Relaxed structures: Pm-3m TbHg(100) on R3c LiNbO3(11-20)

6 cells of TbHg(100) on 2 of LiNbO3(11-20), with [010] along [2-201]; the film is strained by +4.7% and −4.9% in the plane and +0.7% along its normal. The learned potential PET-MAD placed the film on the substrate, for up to three pairs of terminations. DFT then relaxed up to 6 Å on each side of the interface, with the rest of the substrate held and the rest of the film rigid, and the same atoms of each slab alone.

The interface (24 Hg, 32 Li, 32 Nb, 96 O and 24 Tb atoms), relaxed in r2SCAN+rVV10:
208
Lattice="0.6924 7.4553 0 -10.9407 0 0 0 0 48" pbc="T T F"
O -6.196 6.531 6.752
O -0.726 6.531 6.752
O -8.473 2.186 6.878
O -3.003 2.186 6.878
O -10.359 4.113 6.985
O -4.888 4.113 6.985
Li -8.11 0.301 7.494
Li -2.639 0.301 7.494
Li -7.414 3.794 7.52
Li -1.944 3.794 7.52
Nb -10.286 5.929 7.665
Nb -4.816 5.929 7.665
O -10.21 0.363 7.823
O -4.74 0.363 7.823
Nb -10.018 2.321 7.793
Nb -4.548 2.321 7.793
O -8.235 5.439 8.514
O -2.764 5.439 8.514
O -6.423 2.683 8.725
O -0.952 2.683 8.725
O -9.235 2.798 9.418
O -3.764 2.798 9.418
O -5.487 5.618 9.363
O -0.017 5.618 9.363
O -7.661 0.341 9.549
O -2.19 0.341 9.549
Nb -7.544 2.082 10.232
Nb -2.074 2.082 10.232
Nb -7.44 5.818 10.152
Nb -1.97 5.818 10.152
Li -5.211 3.826 10.311
Li 0.259 3.826 10.311
Li -4.908 7.361 10.386
Li 0.563 7.361 10.386
O -7.237 4.102 10.893
O -1.767 4.102 10.893
O -5.798 1.732 11.161
O -0.328 1.732 11.161
O -8.825 6.504 11.201
O -3.355 6.504 11.201
O -6.039 6.462 11.809
O -0.569 6.462 11.809
O -8.508 1.812 11.885
O -3.038 1.812 11.885
O -9.959 4.075 12.139
O -4.489 4.075 12.139
Li -8.202 0.002 12.803
Li -2.732 0.002 12.803
Nb -10.393 2.104 12.803
Nb -4.922 2.104 12.803
Li -7.856 3.73 12.803
Li -2.385 3.73 12.803
Nb -10.046 5.832 12.803
Nb -4.576 5.832 12.803
O -10.306 0.347 13.466
O -4.835 0.347 13.466
O -8.149 5.518 13.705
O -2.679 5.518 13.705
O -6.381 2.759 13.793
O -0.91 2.759 13.793
O -9.116 2.759 14.369
O -3.646 2.759 14.369
O -5.414 5.518 14.456
O 0.056 5.518 14.456
O -7.571 0.347 14.695
O -2.1 0.347 14.695
Li -10.937 0.002 15.359
Li -5.467 0.002 15.359
Nb -7.657 2.104 15.359
Nb -2.187 2.104 15.359
Li -10.591 3.73 15.359
Li -5.12 3.73 15.359
Nb -7.311 5.832 15.359
Nb -1.841 5.832 15.359
O -7.224 4.075 16.023
O -1.754 4.075 16.023
O -5.761 1.791 16.262
O -0.29 1.791 16.262
O -8.77 6.486 16.349
O -3.299 6.486 16.349
O -6.035 6.486 16.925
O -0.564 6.486 16.925
O -8.496 1.791 17.013
O -3.025 1.791 17.013
O -9.959 4.075 17.252
O -4.489 4.075 17.252
Li -8.202 0.002 17.915
Li -2.732 0.002 17.915
Nb -10.393 2.104 17.915
Nb -4.922 2.104 17.915
Li -7.856 3.73 17.915
Li -2.385 3.73 17.915
Nb -10.046 5.832 17.915
Nb -4.576 5.832 17.915
O -10.306 0.347 18.579
O -4.835 0.347 18.579
O -8.149 5.518 18.818
O -2.679 5.518 18.818
O -6.381 2.759 18.905
O -0.91 2.759 18.905
O -9.116 2.759 19.481
O -3.646 2.759 19.481
O -5.414 5.518 19.569
O 0.056 5.518 19.569
O -7.571 0.347 19.808
O -2.1 0.347 19.808
Li -10.937 0.002 20.471
Li -5.467 0.002 20.471
Nb -7.657 2.104 20.471
Nb -2.187 2.104 20.471
Li -10.591 3.73 20.471
Li -5.12 3.73 20.471
Nb -7.311 5.832 20.471
Nb -1.841 5.832 20.471
O -7.224 4.075 21.135
O -1.754 4.075 21.135
O -0.288 1.808 21.308
O -5.784 1.768 21.398
O -8.803 6.489 21.448
O -3.317 6.425 21.519
O -3.05 1.792 22.136
O -6.096 6.471 22.061
O -0.605 6.461 22.093
O -8.485 1.813 22.155
O -9.975 4.106 22.427
O -4.56 4.043 22.506
Nb -10.38 2.21 22.944
Li -2.455 3.711 22.946
Li -2.753 0.024 22.974
Nb -4.903 2.106 23.026
Li -7.842 3.845 22.98
Nb -9.944 5.971 23.024
Li -8.218 0.014 23.136
Nb -4.606 5.905 23.062
O -4.867 0.28 23.706
O -10.313 0.4 23.654
O -1.067 2.623 23.895
O -8.182 5.604 23.98
O -6.341 2.67 24.14
O -2.869 5.247 24.145
O -9.405 2.642 24.729
O 0.203 5.585 24.822
O -5.532 5.677 24.769
O -2.376 0.103 24.92
O -3.738 2.545 24.851
Li -4.94 3.922 25.164
Li -5.836 0.117 25.392
Nb -2.04 1.924 25.432
Nb -1.587 5.658 25.428
Li -9.906 0.838 25.456
O -7.879 0.563 25.621
Nb -7.706 2.579 25.615
Li -10.328 3.93 25.609
Nb -7.311 5.382 25.707
O -1.269 3.819 26.208
O -6.295 3.812 26.588
O -0.63 1.226 26.742
O -5.415 0.668 27.237
O -8.463 6.055 27.265
O -1.609 6.237 27.286
Tb -7.596 0.243 27.858
Tb -4.917 2.704 28.002
Tb 0.416 6.888 28.065
Tb -0.96 2.984 28.205
Tb -8.042 4.004 28.377
Tb -3.443 6.769 28.352
Hg -5.72 5.291 29.907
Hg -9.765 1.491 29.975
Hg -2.745 1.341 30.098
Hg -10.148 4.729 30.261
Hg -6.434 1.346 30.421
Hg -2.448 4.792 30.434
Tb -7.793 6.781 31.773
Tb -0.48 6.836 31.908
Tb -8.082 3.191 32.048
Tb -4.486 3.186 31.951
Tb -0.81 2.943 32.119
Tb -4.079 6.904 32.076
Hg -10.107 1.233 33.855
Hg -6.46 1.233 33.855
Hg -2.813 1.233 33.855
Hg -9.761 4.961 33.855
Hg -6.114 4.961 33.855
Hg -2.467 4.961 33.855
Tb -8.111 3.097 35.715
Tb -4.464 3.097 35.715
Tb -0.817 3.097 35.715
Tb -7.764 6.824 35.715
Tb -4.118 6.824 35.715
Tb -0.471 6.824 35.715
Hg -10.097 1.244 37.593
Hg -6.45 1.244 37.593
Hg -2.804 1.244 37.593
Hg -9.751 4.971 37.593
Hg -6.104 4.971 37.593
Hg -2.457 4.971 37.593
Tb -8.115 3.091 39.471
Tb -4.468 3.091 39.471
Tb -0.821 3.091 39.471
Tb -7.769 6.818 39.471
Tb -4.122 6.818 39.471
Tb -0.475 6.818 39.471
Hg -10.113 1.224 41.156
Hg -6.466 1.224 41.156
Hg -2.819 1.224 41.156
Hg -9.766 4.952 41.156
Hg -6.119 4.952 41.156
Hg -2.473 4.952 41.156

The strained slab of Pm-3m TbHg(100) alone (24 Hg and 24 Tb atoms), relaxed in r2SCAN+rVV10:
48
Lattice="0.6924 7.4553 0 -10.9407 0 0 0 0 25.92" pbc="T T F"
Tb -8.312 3.115 6.653
Tb -4.665 3.115 6.652
Tb -1.014 3.11 6.652
Tb -7.969 6.845 6.65
Tb -4.321 6.845 6.653
Tb -0.674 6.839 6.651
Hg -10.307 1.252 8.273
Hg -6.66 1.254 8.269
Hg -3.009 1.255 8.264
Hg -9.959 4.983 8.267
Hg -6.314 4.983 8.262
Hg -2.666 4.98 8.259
Tb -8.313 3.115 10.252
Tb -4.667 3.115 10.251
Tb -1.02 3.119 10.251
Tb -7.964 6.842 10.252
Tb -4.317 6.842 10.25
Tb -0.672 6.845 10.251
Hg -10.31 1.25 12.067
Hg -6.663 1.25 12.067
Hg -3.017 1.25 12.067
Hg -9.964 4.978 12.067
Hg -6.317 4.978 12.067
Hg -2.67 4.978 12.067
Tb -8.314 3.114 13.926
Tb -4.667 3.114 13.926
Tb -1.02 3.114 13.926
Tb -7.968 6.842 13.926
Tb -4.321 6.842 13.926
Tb -0.674 6.842 13.926
Hg -10.3 1.261 15.805
Hg -6.654 1.261 15.805
Hg -3.007 1.261 15.805
Hg -9.954 4.989 15.805
Hg -6.307 4.989 15.805
Hg -2.661 4.989 15.805
Tb -8.318 3.108 17.683
Tb -4.671 3.108 17.683
Tb -1.024 3.108 17.683
Tb -7.972 6.835 17.683
Tb -4.325 6.835 17.683
Tb -0.678 6.835 17.683
Hg -10.316 1.241 19.368
Hg -6.669 1.241 19.368
Hg -3.022 1.241 19.368
Hg -9.969 4.969 19.368
Hg -6.322 4.969 19.368
Hg -2.676 4.969 19.368

The interface (24 Hg, 32 Li, 32 Nb, 96 O and 24 Tb atoms), relaxed in r2SCAN+rVV10:
208
Lattice="0.6924 7.4553 0 -10.9407 0 0 0 0 50.4" pbc="T T F"
O -6.306 2.167 7.639
O -0.836 2.167 7.639
O -6.126 6.324 8.295
O -0.656 6.324 8.295
O -9.758 4.056 8.524
O -4.288 4.056 8.524
Nb -10.643 2.277 8.932
Nb -5.172 2.277 8.932
O -10.072 0.359 9.129
O -4.601 0.359 9.129
Nb -10.145 5.881 9.173
Nb -4.675 5.881 9.173
Li -7.466 7.313 9.265
Li -1.996 7.313 9.265
Li -7.951 3.81 9.384
Li -2.48 3.81 9.384
O -8.115 5.597 10.115
O -2.645 5.597 10.115
O -6.381 2.819 10.245
O -0.911 2.819 10.245
O -9.077 2.665 10.702
O -3.607 2.665 10.702
O -5.37 5.579 10.868
O 0.1 5.579 10.868
O -7.497 0.346 11.091
O -2.026 0.346 11.091
Li -10.578 3.649 11.716
Li -5.108 3.649 11.716
Nb -7.687 2.105 11.765
Nb -2.216 2.105 11.765
Nb -7.327 5.847 11.779
Nb -1.856 5.847 11.779
Li -4.879 7.437 11.927
Li 0.591 7.437 11.927
O -7.246 4.085 12.418
O -1.776 4.085 12.418
O -5.74 1.8 12.676
O -0.269 1.8 12.676
O -8.776 6.519 12.762
O -3.305 6.519 12.762
O -6.029 6.498 13.34
O -0.559 6.498 13.34
O -8.493 1.79 13.426
O -3.023 1.79 13.426
O -9.959 4.075 13.669
O -4.489 4.075 13.669
Li -8.202 0.002 14.333
Li -2.732 0.002 14.333
Nb -10.393 2.104 14.333
Nb -4.922 2.104 14.333
Li -7.856 3.73 14.333
Li -2.385 3.73 14.333
Nb -10.046 5.832 14.333
Nb -4.576 5.832 14.333
O -10.306 0.347 14.996
O -4.835 0.347 14.996
O -8.149 5.518 15.235
O -2.679 5.518 15.235
O -6.381 2.759 15.323
O -0.91 2.759 15.323
O -9.116 2.759 15.899
O -3.646 2.759 15.899
O -5.414 5.518 15.986
O 0.056 5.518 15.986
O -7.571 0.347 16.226
O -2.1 0.347 16.226
Li -10.937 0.002 16.889
Li -5.467 0.002 16.889
Nb -7.657 2.104 16.889
Nb -2.187 2.104 16.889
Li -10.591 3.73 16.889
Li -5.12 3.73 16.889
Nb -7.311 5.832 16.889
Nb -1.841 5.832 16.889
O -7.224 4.075 17.553
O -1.754 4.075 17.553
O -5.761 1.791 17.792
O -0.29 1.791 17.792
O -8.77 6.486 17.879
O -3.299 6.486 17.879
O -8.496 1.791 18.543
O -3.025 1.791 18.543
O -6.035 6.486 18.455
O -0.564 6.486 18.455
O -9.959 4.075 18.782
O -4.489 4.075 18.782
Li -8.202 0.002 19.445
Li -2.732 0.002 19.445
Nb -10.393 2.104 19.445
Nb -4.922 2.104 19.445
Li -7.856 3.73 19.445
Li -2.385 3.73 19.445
Nb -10.046 5.832 19.445
Nb -4.576 5.832 19.445
O -10.306 0.347 20.109
O -4.835 0.347 20.109
O -8.149 5.518 20.348
O -2.679 5.518 20.348
O -6.381 2.759 20.435
O -0.91 2.759 20.435
O -9.116 2.759 21.011
O -3.646 2.759 21.011
O -5.414 5.518 21.099
O 0.056 5.518 21.099
O -7.571 0.347 21.338
O -2.1 0.347 21.338
Li -10.937 0.002 22.002
Li -5.467 0.002 22.002
Nb -7.657 2.104 22.002
Nb -2.187 2.104 22.002
Li -10.591 3.73 22.002
Li -5.12 3.73 22.002
Nb -7.311 5.832 22.002
Nb -1.841 5.832 22.002
O -7.224 4.075 22.665
O -1.754 4.075 22.665
O -5.78 1.797 22.882
O -0.301 1.795 22.94
O -3.32 6.489 22.971
O -8.803 6.388 23.067
O -6.088 6.513 23.568
O -0.61 6.473 23.634
O -8.506 1.772 23.683
O -3.026 1.789 23.664
O -4.572 4.099 23.9
O -9.984 4.044 24.192
Li -7.578 7.425 24.408
Nb -10.319 2.1 24.54
Nb -4.919 2.154 24.508
Nb -4.545 5.912 24.539
Li -7.859 3.723 24.6
Li -2.46 3.772 24.567
Nb -10.039 5.943 24.61
Li -2.112 7.422 24.584
O -4.843 0.381 25.204
O -10.236 0.313 25.273
O -2.753 5.559 25.521
O -6.385 2.616 25.669
O -0.884 2.572 25.808
O -8.324 5.576 25.923
O -3.671 2.95 26.048
O -5.492 5.71 26.212
O -9.131 2.619 26.262
O -0.03 5.606 26.4
O -2.439 0.298 26.566
Li -10.551 3.81 26.635
Li -5.218 3.903 26.661
Nb -2.321 2.062 27.043
Li -9.979 7.236 27.015
Li -4.603 7.279 26.984
Nb -1.806 5.727 27.204
Nb -7.608 2.439 27.309
Nb -7.156 6.035 27.329
O -7.152 0.465 27.535
O -6.666 4.083 27.924
O -1.589 3.905 28.154
O -3.421 6.056 28.334
O -3.675 2.091 28.538
O -8.858 6.991 28.505
O -8.85 2.777 28.996
Tb -3.529 4.074 29.559
Tb 0.023 3.301 29.728
Tb -3.793 0.303 29.772
Tb -8.015 0.619 29.765
Tb 0.435 7.097 29.932
Tb -7.377 4.166 30.072
Hg -5.306 6.015 31.38
Hg -5.801 1.941 31.553
Hg -2.068 1.978 31.717
Hg -1.749 5.534 31.67
Hg -9.41 5.267 31.994
Hg -9.693 1.726 32.079
Tb -4.025 3.839 33.346
Tb -4.25 0.057 33.53
Tb -7.243 7.15 33.5
Tb -7.599 3.463 33.659
Tb -0.389 3.669 33.746
Tb -0.006 7.387 33.664
Hg -9.622 1.76 35.458
Hg -5.976 1.76 35.458
Hg -2.329 1.76 35.458
Hg -9.276 5.487 35.458
Hg -5.629 5.487 35.458
Hg -1.982 5.487 35.458
Tb -7.626 3.623 37.318
Tb -3.979 3.623 37.318
Tb -0.332 3.623 37.318
Tb -7.28 7.351 37.318
Tb -3.633 7.351 37.318
Tb 0.014 7.351 37.318
Hg -9.613 1.77 39.196
Hg -5.966 1.77 39.196
Hg -2.319 1.77 39.196
Hg -9.266 5.498 39.196
Hg -5.62 5.498 39.196
Hg -1.973 5.498 39.196
Tb -7.63 3.617 41.074
Tb -3.983 3.617 41.074
Tb -0.336 3.617 41.074
Tb -7.284 7.345 41.074
Tb -3.637 7.345 41.074
Tb 0.01 7.345 41.074
Hg -9.628 1.75 42.759
Hg -5.981 1.75 42.759
Hg -2.334 1.75 42.759
Hg -9.281 5.478 42.759
Hg -5.635 5.478 42.759
Hg -1.988 5.478 42.759
